Relaxed point defects in AuAgSc2O4 (R-3m)

Each is one defect in a periodic cell, named by the atoms that it adds and removes. Nearby atoms may have rearranged, and its site needn't be the most stable one. Unless it was free, the lattice is the bulk crystal's, which may come from another functional.

Sc in place of one Ag atom (Ag8Au9O36Sc19, charge +1, atomic moments summing to 0.7 μB), relaxed in r2SCAN+rVV10:
72
Lattice="4.8065 8.3251 0 -4.8065 8.3251 0 0 3.7 12.273" pbc="T T T"
Au -1.599 2.773 0.002
Au 1.6 2.776 0
Au 0.003 5.545 0.004
Au -1.599 8.325 0.004
Au 1.602 8.325 0.005
Au 0.003 11.101 0.001
O 0.001 5.541 2.045
O -1.604 8.324 2.043
O 1.61 8.326 2.049
O -3.211 11.097 2.039
O 0.004 11.103 2.045
O 3.206 11.094 2.045
O -1.595 13.869 2.04
O 1.6 13.868 2.04
O -0.005 16.657 2.037
Sc -1.599 6.476 3.048
Sc 1.6 6.473 3.044
Sc -0.002 9.244 3.049
Sc -1.616 12.011 3.011
Sc 1.617 12.019 3.015
Sc 0.006 14.818 3.002
Sc 0.001 3.698 3.059
Sc -3.202 9.25 3.059
Sc 3.207 9.251 3.061
O 0.001 1.85 4.086
O -1.608 4.621 4.08
O 1.612 4.623 4.079
O -3.207 7.398 4.063
O 0.005 7.398 4.074
O 3.216 7.39 4.087
O -1.599 10.177 4.069
O 1.602 10.186 4.09
O 0.004 12.952 4.145
Ag -0.013 7.399 6.13
Ag -4.794 10.176 6.142
Ag -1.594 10.204 6.138
Ag 1.585 10.194 6.139
Ag -3.181 12.932 6.137
Sc -0.039 12.984 6.137
Ag 3.174 12.966 6.138
Ag -1.59 15.716 6.135
Ag 1.598 15.696 6.132
O -0.001 12.95 8.129
O 0.002 7.4 8.186
O -1.595 10.176 8.206
O 1.597 10.184 8.188
O -3.192 12.956 8.195
O 3.2 12.95 8.196
O -1.598 15.71 8.183
O 1.606 15.725 8.201
O -0.001 18.502 8.198
Sc 0.003 5.554 9.213
Sc -1.597 8.325 9.216
Sc 1.6 8.324 9.209
Sc -3.201 11.098 9.223
Sc 3.211 11.101 9.233
Sc 0.008 16.654 9.222
Sc 0 11.085 9.262
Sc -1.614 13.883 9.275
Sc 1.62 13.889 9.253
O 0.006 3.709 10.226
O -1.592 6.477 10.234
O 1.602 6.483 10.232
O 0.01 9.247 10.234
O 3.201 9.245 10.222
O -3.198 9.251 10.23
O -1.594 12.029 10.234
O 1.598 12.033 10.231
O 0.004 14.797 10.23
Au -0.001 3.705 12.267
Au -3.204 9.249 12.269
Au -1.601 17.573 12.266

Sc in place of one Au atom (Ag9Au8O36Sc19, charge +1, atomic moments summing to 0.7 μB), loosely relaxed in r2SCAN+rVV10:
72
Lattice="4.8065 8.3251 0 -4.8065 8.3251 0 0 3.7 12.273" pbc="T T T"
Sc -0.006 0.014 0.002
Au -3.236 5.609 0
Au 0.02 5.558 0.003
Au 3.235 5.619 0.002
Au 1.676 8.323 0.002
O -0.004 5.554 2.034
O -1.62 8.326 2.031
O 1.614 8.332 2.034
O -3.212 11.093 2.041
O -0.002 11.096 2.024
O 3.203 11.079 2.022
O -1.6 13.884 2.047
O 1.585 13.889 2.025
O -0.007 16.65 2.015
Sc 0 3.704 3.042
Sc -0.005 9.253 3.042
Sc -1.605 12.025 3.034
Sc 1.593 12.023 3.039
Sc -1.604 6.477 3.054
Sc 1.599 6.476 3.051
Sc -3.202 9.257 3.09
Sc 3.195 9.252 3.104
Sc -0.007 14.796 3.094
O -0.004 1.857 4.078
O -1.613 4.621 4.052
O 1.601 4.624 4.058
O -3.205 7.401 4.086
O -0.004 7.408 4.063
O 3.199 7.401 4.09
O -1.598 10.178 4.073
O 1.594 10.182 4.073
O 0.002 12.945 4.072
Ag 0.001 1.853 6.137
Ag 1.608 4.628 6.116
Ag -0.002 7.409 6.129
Ag -1.589 10.177 6.136
Ag 1.591 10.179 6.139
Ag 0.003 12.947 6.14
Ag 3.196 12.951 6.117
Ag -3.195 7.402 6.153
Ag 3.201 7.4 6.153
O -0.004 7.409 8.197
O -1.598 10.172 8.202
O 1.599 10.175 8.203
O 0.002 12.947 8.207
O -3.198 12.95 8.179
O 3.203 12.951 8.185
O -1.602 15.729 8.212
O 1.613 15.732 8.219
O 0.003 18.497 8.195
Sc 0.008 5.556 9.168
Sc -1.594 8.33 9.234
Sc 1.604 8.326 9.238
Sc -3.199 11.104 9.174
Sc 0.003 11.101 9.227
Sc 3.204 11.097 9.188
Sc -1.601 13.877 9.221
Sc 1.604 13.876 9.217
Sc 0 16.65 9.226
O -1.583 6.463 10.246
O 1.598 6.468 10.224
O -3.204 9.273 10.248
O 0.002 9.258 10.246
O 3.211 9.259 10.231
O -1.614 12.022 10.238
O 1.618 12.028 10.24
O 0.003 14.8 10.236
O 0.005 3.706 10.263
Au -1.56 6.426 12.271
Au -1.669 12.037 12.271
Au -3.228 14.736 12.269
Au -0.012 14.803 12.267

Au in place of one O atom (Ag9Au10O35Sc18, charge +1), loosely relaxed in r2SCAN+rVV10:
72
Lattice="4.8065 8.3251 0 -4.8065 8.3251 0 0 3.7 12.273" pbc="T T T"
Au -1.601 8.332 0
Au 1.649 8.348 0.012
Au 0.011 11.163 0.033
O 0.025 5.613 2.017
O -1.566 8.366 2.027
O 1.637 8.394 2.046
O 3.283 11.108 1.991
O -3.141 11.173 2.03
O -1.563 13.853 2.047
O 1.625 13.907 2.01
O 0.01 16.816 1.958
O -0.006 11.213 2.097
Sc 0.013 14.977 2.746
Sc 1.728 12.019 2.878
Sc 0.038 3.763 3.013
Sc -1.572 6.526 3.049
Sc 1.63 6.534 3.018
Sc -3.168 9.311 3.012
Sc 0.027 9.305 3.033
Sc 3.226 9.305 3.129
Sc -1.638 12.04 3.098
O -1.558 4.652 4.017
O 3.272 7.434 3.999
O -3.216 7.463 3.993
O 1.632 10.253 4.047
O 0.048 1.916 4.055
O 1.596 4.691 4.063
O 0.034 7.45 4.056
O -1.597 10.18 4.067
Au 0.387 13.351 4.926
Ag -0.002 1.86 6.106
Ag 1.395 4.726 6.117
Ag 0.054 7.389 6.107
Ag -1.796 9.632 6.105
Ag 1.558 10.277 6.126
Ag 3.17 12.946 6.094
Ag -1.534 15.638 6.088
Ag 1.523 15.645 6.082
Ag -0.933 12.008 6.618
O 0.005 7.382 8.153
O -1.579 10.156 8.177
O 1.569 10.184 8.191
O -3.186 12.942 8.171
O 3.201 12.941 8.157
O -1.587 15.682 8.164
O 1.601 15.698 8.152
O 0.006 18.475 8.154
O 0.014 12.929 8.333
Sc 0.008 5.536 9.186
Sc -1.594 8.304 9.192
Sc 1.615 8.307 9.158
Sc -3.204 11.076 9.189
Sc 3.211 11.081 9.165
Sc 1.604 13.858 9.21
Sc 0.001 16.63 9.192
Sc -1.58 13.869 9.277
Sc 0.032 11.091 9.368
O 0.005 3.681 10.177
O -1.584 6.466 10.201
O 1.593 6.479 10.218
O -3.196 9.231 10.197
O 0.015 9.188 10.227
O 3.206 9.237 10.203
O -1.646 11.991 10.247
O 1.674 12.007 10.259
O 0.021 14.824 10.265
Au 0.01 3.751 12.199
Au -1.568 6.486 12.227
Au -3.188 9.258 12.232
Au -3.174 14.838 12.25
Au 0.025 9.254 12.257
Au -1.583 17.56 12.25

Au in place of one O atom (Ag9Au10O35Sc18, charge -1), loosely relaxed in r2SCAN+rVV10:
72
Lattice="4.8065 8.3251 0 -4.8065 8.3251 0 0 3.7 12.273" pbc="T T T"
Au -1.686 8.34 0.026
Au 1.563 8.322 0.026
Au -0.028 11.188 0.049
Au 3.146 11.162 0.015
O -0.072 5.655 2.01
O 1.464 8.345 2.036
O -1.745 8.415 2.046
O -3.385 11.082 1.996
O 3.025 11.198 2.044
O 1.47 13.855 2.035
O -1.768 13.958 1.974
O -0.082 16.823 1.978
O -0.053 11.225 2.088
Sc -1.791 12.056 2.819
Sc -0.122 14.939 2.766
Sc -0.134 3.777 2.971
Sc -1.733 6.537 2.989
Sc -0.125 9.326 3.022
Sc 3.074 9.324 2.989
Sc 1.492 6.537 3.134
Sc -3.318 9.307 3.188
Sc 1.544 12.062 3.24
O 1.446 4.643 4.023
O -1.624 4.743 4.002
O -3.354 7.423 3.999
O 3.124 7.515 4.015
O 1.492 10.143 4.023
O -1.709 10.28 4.027
O -0.153 1.939 4.059
O -0.136 7.471 4.073
Au -0.387 13.194 4.842
Ag -1.156 4.745 6.12
Ag -0.054 7.426 6.119
Ag 1.718 9.745 6.126
Ag 4.701 10.243 6.106
Ag -1.222 10.574 6.105
Ag -3.118 12.948 6.087
Ag 1.472 15.19 6.095
Ag -1.542 15.652 6.087
Ag 1.176 12.295 6.689
O 0.035 7.377 8.168
O -1.529 10.182 8.204
O -3.155 12.955 8.164
O -1.575 15.683 8.164
O 1.635 15.665 8.21
O 0.026 18.486 8.153
O 1.618 10.146 8.269
O 3.245 12.959 8.283
O 0.014 12.947 8.456
Sc -3.16 11.078 9.143
Sc 0.045 16.627 9.148
Sc 0.034 5.535 9.222
Sc -1.583 8.318 9.155
Sc 1.634 8.31 9.209
Sc 3.247 11.081 9.215
Sc -1.564 13.858 9.267
Sc 0.017 11.088 9.352
Sc 1.629 13.879 9.353
O 0.07 3.666 10.205
O 1.623 6.475 10.232
O -3.175 9.245 10.197
O 0.013 9.179 10.242
O 3.266 9.216 10.196
O -1.531 6.507 10.264
O -1.655 11.987 10.278
O 1.695 11.978 10.289
O 0.009 14.87 10.294
Au -0.009 3.753 12.225
Au 1.531 6.478 12.249
Au 3.148 9.274 12.218
Au 1.543 17.578 12.25
Au -0.041 9.269 12.263

Au in place of one O atom (Ag9Au10O35Sc18, charge -3), loosely relaxed in r2SCAN+rVV10:
72
Lattice="4.8065 8.3251 0 -4.8065 8.3251 0 0 3.7 12.273" pbc="T T T"
Au -0.037 5.609 0.04
Au 3.146 5.615 0.009
Au -1.682 8.378 0.041
Au 1.549 8.367 0.011
Au -0.019 11.188 0.018
Au 1.561 13.918 0
O 0.023 16.86 1.942
O 1.448 8.336 2.015
O -1.733 8.461 2.048
O -3.337 11.117 1.987
O -0.064 11.258 2.043
O 3.121 11.279 1.959
O 1.517 13.924 2.031
O -1.735 13.974 2.028
O -0.023 5.692 2.058
Sc -1.763 12.09 2.849
Sc -0.103 14.989 2.811
Sc 3.094 9.352 2.864
Sc -0.084 3.806 2.995
Sc -1.669 6.594 3.006
Sc -0.084 9.352 3.05
Sc 1.579 12.092 3.103
Sc -3.299 9.355 3.183
Sc 1.547 6.588 3.303
O 3.234 7.612 3.837
O 1.555 10.232 3.878
O -0.135 1.968 4.034
O 1.504 4.592 3.977
O -1.622 4.758 4.024
O -3.308 7.475 4.023
O -0.174 7.545 4.041
O -1.688 10.304 4.035
Au -0.201 13.133 4.897
Ag 2.035 9.247 5.931
Ag -1.466 4.728 6.102
Ag 0.415 7.046 6.138
Ag 4.698 10.237 6.12
Ag -1.475 10.36 6.132
Ag -3.168 12.819 6.113
Ag 1.391 15.642 6.092
Ag -1.598 15.12 6.178
Ag 1.036 11.62 6.627
O -1.581 10.206 8.24
O 3.223 12.972 8.193
O 1.571 15.744 8.166
O 0.001 18.5 8.204
O -0.039 7.421 8.255
O -3.206 12.931 8.259
O -0.03 12.935 8.332
O 1.559 10.205 8.391
O -1.564 15.746 8.378
Sc -0.001 5.574 9.203
Sc -1.607 8.339 9.173
Sc 1.596 8.336 9.196
Sc -3.201 11.106 9.194
Sc 3.196 11.103 9.21
Sc -1.589 13.881 9.24
Sc 1.578 13.885 9.161
Sc -0.005 16.659 9.265
Sc -0.005 11.123 9.398
O -0.014 3.702 10.21
O -1.634 6.486 10.205
O 1.574 6.48 10.243
O -3.188 9.267 10.246
O -0.051 9.215 10.295
O 3.223 9.294 10.269
O -1.663 12.03 10.306
O 1.66 12.093 10.27
O 0.052 14.811 10.277
Au -0.007 3.788 12.213
Au 1.531 6.5 12.247
Au -1.658 6.559 12.217

Au in place of one O atom (Ag9Au10O35Sc18, charge -2, atomic moments summing to 0.7 μB), loosely relaxed in r2SCAN+rVV10:
72
Lattice="4.8065 8.3251 0 -4.8065 8.3251 0 0 3.7 12.273" pbc="T T T"
Au 1.544 2.826 0.008
Au -0.072 5.604 0.024
Au -1.668 8.389 0.018
Au -0.038 11.185 0.011
Au 1.532 13.943 0.025
Au 3.191 5.618 0.058
O 3.218 11.317 1.936
O -0.036 5.682 2.037
O 1.449 8.397 1.958
O -1.644 8.478 2.032
O -3.262 11.236 2.035
O -0.091 11.272 2.044
O 0.037 16.767 1.969
O -1.612 13.982 2.095
O 1.486 14.007 2.065
Sc 3.129 9.381 2.767
Sc -1.658 6.611 2.994
Sc -1.699 12.134 3.014
Sc 1.601 12.113 2.97
Sc -0.054 3.834 3.089
Sc 1.556 6.612 3.075
Sc -3.254 9.391 3.066
Sc -0.046 9.399 3.078
Sc -0.068 15.017 3.094
O 1.625 10.269 3.831
O 3.114 7.655 3.881
O -0.087 1.96 4.002
O -1.641 4.773 4.01
O -3.208 7.565 4.04
O 1.526 4.745 4.058
O -0.073 7.522 4.066
O -1.678 10.294 4.058
Au -0.026 13.07 5.05
Ag 2.253 8.951 5.695
Ag -1.66 4.714 6.089
Ag -0.086 7.439 6.149
Ag 4.744 10.224 6.105
Ag -1.62 10.259 6.144
Ag -3.16 12.994 6.135
Ag 1.563 15.772 6.121
Ag -1.163 15.048 6.347
Ag 1.055 11.192 6.492
O -0.037 7.401 8.221
O -1.639 10.174 8.231
O -3.239 12.937 8.209
O 3.179 12.941 8.169
O 1.549 15.747 8.207
O -0.032 18.482 8.2
O -0.068 12.908 8.297
O 1.54 10.136 8.38
O -1.664 15.746 8.378
Sc 1.533 13.855 9.134
Sc -0.043 5.544 9.191
Sc -1.649 8.317 9.206
Sc -3.25 11.088 9.203
Sc 3.16 11.08 9.196
Sc -1.623 13.859 9.242
Sc 1.563 8.32 9.305
Sc -0.043 11.111 9.325
Sc -0.05 16.645 9.267
O -0.046 3.695 10.205
O -1.656 6.452 10.187
O 1.616 12.062 10.229
O 1.522 6.425 10.27
O -0.101 9.214 10.29
O -3.235 9.256 10.261
O 3.195 9.283 10.307
O -1.697 12.009 10.278
O 0.009 14.789 10.262
Au -0.012 3.761 12.22
Au -1.63 6.568 12.195
Au 1.532 12.078 12.23

Au in place of one Sc atom (Ag9Au10O36Sc17, charge -2), loosely relaxed in r2SCAN+rVV10:
72
Lattice="4.8065 8.3251 0 -4.8065 8.3251 0 0 3.7 12.273" pbc="T T T"
Au -3.039 5.647 0.066
Au 3.035 5.642 0.073
Au -0.002 10.9 0.081
O -0.012 5.549 2.029
O -1.602 8.311 2.02
O 1.585 8.315 2.012
O -3.198 11.115 2.034
O 3.183 11.111 2.028
O -0.011 16.63 2.014
O -0.019 11.115 2.093
O -1.602 13.853 2.092
O 1.589 13.867 2.086
Sc -0.01 3.698 3.024
Sc 1.591 6.475 3.036
Sc -3.212 9.245 2.992
Sc -0.007 9.242 3.027
Sc 3.191 9.245 2.998
Sc -1.606 6.475 3.051
Sc -1.615 12.02 3.095
Sc 1.597 12.021 3.068
Sc -0.009 14.804 3.063
O -0.008 1.832 4.01
O -3.215 7.421 4.046
O 3.196 7.419 4.043
O 1.605 10.157 4.046
O -1.597 4.62 4.066
O 1.575 4.626 4.072
O -0.003 7.402 4.061
O -1.622 10.149 4.051
O -0.002 12.954 4.077
Ag 0.003 1.858 6.072
Ag -1.577 4.629 6.134
Ag 1.584 4.633 6.144
Ag -3.189 7.405 6.104
Ag 0.006 7.386 6.135
Ag 3.185 7.395 6.102
Ag -1.594 10.162 6.106
Ag 1.594 10.168 6.102
Ag 0.007 12.936 6.125
O -1.562 10.187 8.14
O 1.583 10.187 8.137
O -1.756 15.626 8.097
O 1.78 15.629 8.095
O 0.014 18.691 8.069
O 0.013 7.376 8.188
O 0.01 12.919 8.152
O -3.207 12.961 8.193
O 3.24 12.965 8.183
Sc -1.622 8.318 9.145
Sc 1.647 8.317 9.147
Sc -3.218 11.069 9.138
Sc 3.243 11.075 9.123
Sc 1.61 13.905 9.14
Sc 0.018 5.549 9.236
Sc -1.577 13.907 9.157
Sc 0.013 11.099 9.274
O 0.009 3.684 10.224
O -1.596 6.478 10.232
O 1.626 6.484 10.24
O 0.011 9.229 10.197
O -1.613 12.03 10.196
O 1.64 12.033 10.185
O -2.875 9.432 10.331
O 2.872 9.464 10.339
O 0.027 14.404 10.347
Au -0.028 16.637 10.295
Au -0.004 9.235 12.234
Au -1.612 12.019 12.231
Au 1.617 12.028 12.217
Au 4.794 12.011 12.243
Au -3.193 14.808 12.262
Au 3.198 14.802 12.254

Sc in place of one Au atom (Ag19Au18O76Sc39, charge +2), relaxed in r2SCAN+rVV10:
152
Lattice="11.2151 8.3251 0 -1.6022 13.8751 0 1.6022 6.4751 12.273" pbc="T T T"
Sc 0.021 0.063 0
Au 6.415 5.557 0
Au 8.103 8.32 0
Au 6.414 11.095 0
Au 1.512 13.879 0
Au 4.789 13.876 0.003
Au 8.016 13.859 0.003
Au 6.415 16.663 0.005
Au 9.617 16.659 0.001
Au 8.054 19.506 0.003
O 1.591 2.733 2.02
O -0.004 5.536 2.029
O 3.206 5.54 2.025
O 1.598 8.328 2.026
O 4.815 8.326 2.029
O 8.045 8.33 2.027
O -0.024 11.125 2.025
O 3.197 11.105 2.032
O 6.408 11.097 2.035
O 9.62 11.062 2.023
O 1.564 13.884 2.026
O 4.799 13.875 2.036
O 8.009 13.867 2.035
O 3.204 16.644 2.031
O 6.414 16.652 2.037
O 9.609 16.651 2.034
O 4.816 19.427 2.033
O 8.031 19.448 2.029
O 9.613 22.203 1.986
Sc 3.206 3.696 3.036
Sc 1.603 6.472 3.032
Sc 4.808 6.475 3.041
Sc -0.002 9.248 3.037
Sc 3.204 9.249 3.04
Sc 6.407 9.251 3.046
Sc 1.602 12.023 3.046
Sc 8.006 12.022 3.043
Sc 11.213 12.023 3.043
Sc 3.203 14.8 3.047
Sc 9.61 14.796 3.046
Sc 4.809 17.574 3.049
Sc 8.012 17.572 3.049
Sc 9.602 9.252 3.121
Sc 4.802 12.025 3.052
Sc 0.007 14.803 3.129
Sc 6.407 14.799 3.052
Sc 6.407 20.348 3.054
Sc 9.611 20.34 3.11
O 1.601 4.613 4.05
O 0.002 7.399 4.053
O 3.202 7.397 4.053
O 6.415 7.403 4.066
O 1.594 10.178 4.055
O 4.805 10.172 4.066
O 8.006 10.176 4.083
O 11.213 10.176 4.094
O -0.002 12.947 4.092
O 6.409 12.946 4.068
O 9.613 12.936 4.058
O 3.191 12.954 4.066
O 1.605 15.729 4.084
O 4.801 15.723 4.069
O 8.012 15.725 4.069
O 3.2 18.498 4.058
O 6.416 18.504 4.068
O 9.614 18.496 4.081
O 8.012 21.275 4.092
Ag 1.602 4.618 6.113
Ag 3.207 7.398 6.111
Ag 6.409 7.399 6.135
Ag 1.599 10.183 6.118
Ag 4.804 10.173 6.134
Ag 8.005 10.177 6.15
Ag 6.407 12.949 6.135
Ag 9.607 12.941 6.123
Ag 3.2 12.952 6.134
Ag 4.808 15.725 6.136
Ag 8.014 15.721 6.137
Ag 11.213 15.725 6.112
Ag 3.21 18.497 6.122
Ag 6.411 18.5 6.137
Ag 9.616 18.492 6.148
Ag 0 12.947 6.158
Ag 1.61 15.733 6.15
Ag 8.01 21.274 6.158
Ag 9.612 24.057 6.161
O 3.206 7.398 8.176
O 1.602 10.18 8.185
O 4.798 10.169 8.203
O 8.015 10.176 8.213
O 3.203 12.948 8.201
O 6.414 12.95 8.202
O 9.613 12.947 8.19
O 1.602 15.737 8.213
O 4.806 15.728 8.202
O 8.024 15.72 8.205
O 11.215 15.724 8.178
O 0.001 18.5 8.181
O 3.208 18.499 8.189
O 6.41 18.502 8.204
O 9.622 18.495 8.213
O 4.8 21.271 8.205
O 8.013 21.276 8.217
O 11.214 21.275 8.217
O 9.614 24.059 8.222
Sc 1.604 8.334 9.141
Sc 4.809 8.325 9.216
Sc 3.203 11.102 9.222
Sc 6.407 11.1 9.222
Sc 1.604 13.878 9.225
Sc 4.808 13.875 9.219
Sc 8.012 13.873 9.224
Sc 11.21 13.871 9.157
Sc 6.412 16.648 9.219
Sc 0.002 16.652 9.229
Sc 3.209 16.652 9.229
Sc 9.613 16.65 9.224
Sc 1.611 19.42 9.156
Sc 4.808 19.423 9.224
Sc 8.011 19.424 9.229
Sc 11.217 19.426 9.232
Sc 6.408 22.198 9.23
Sc 9.612 22.201 9.239
Sc 8.01 24.978 9.236
O 3.18 9.223 10.243
O 6.398 9.247 10.238
O 1.606 12.022 10.237
O 4.801 12.021 10.234
O 8.01 12.029 10.24
O 3.207 14.806 10.236
O 6.416 14.798 10.234
O 9.648 14.793 10.246
O 11.244 17.548 10.245
O 1.595 17.611 10.245
O 4.808 17.578 10.236
O 8.018 17.569 10.238
O 3.172 20.345 10.246
O 6.401 20.347 10.242
O 9.618 20.343 10.245
O 8.009 23.132 10.246
O 11.219 23.136 10.241
O 9.624 25.938 10.25
O 1.605 6.48 10.287
Au 3.163 9.169 12.268
Au 1.598 12.015 12.269
Au 4.799 12.007 12.266
Au 3.2 14.812 12.268
Au 6.425 14.797 12.268
Au 11.26 17.494 12.271
Au 4.802 17.58 12.27
Au 1.557 17.656 12.271
Au 4.802 23.118 12.271
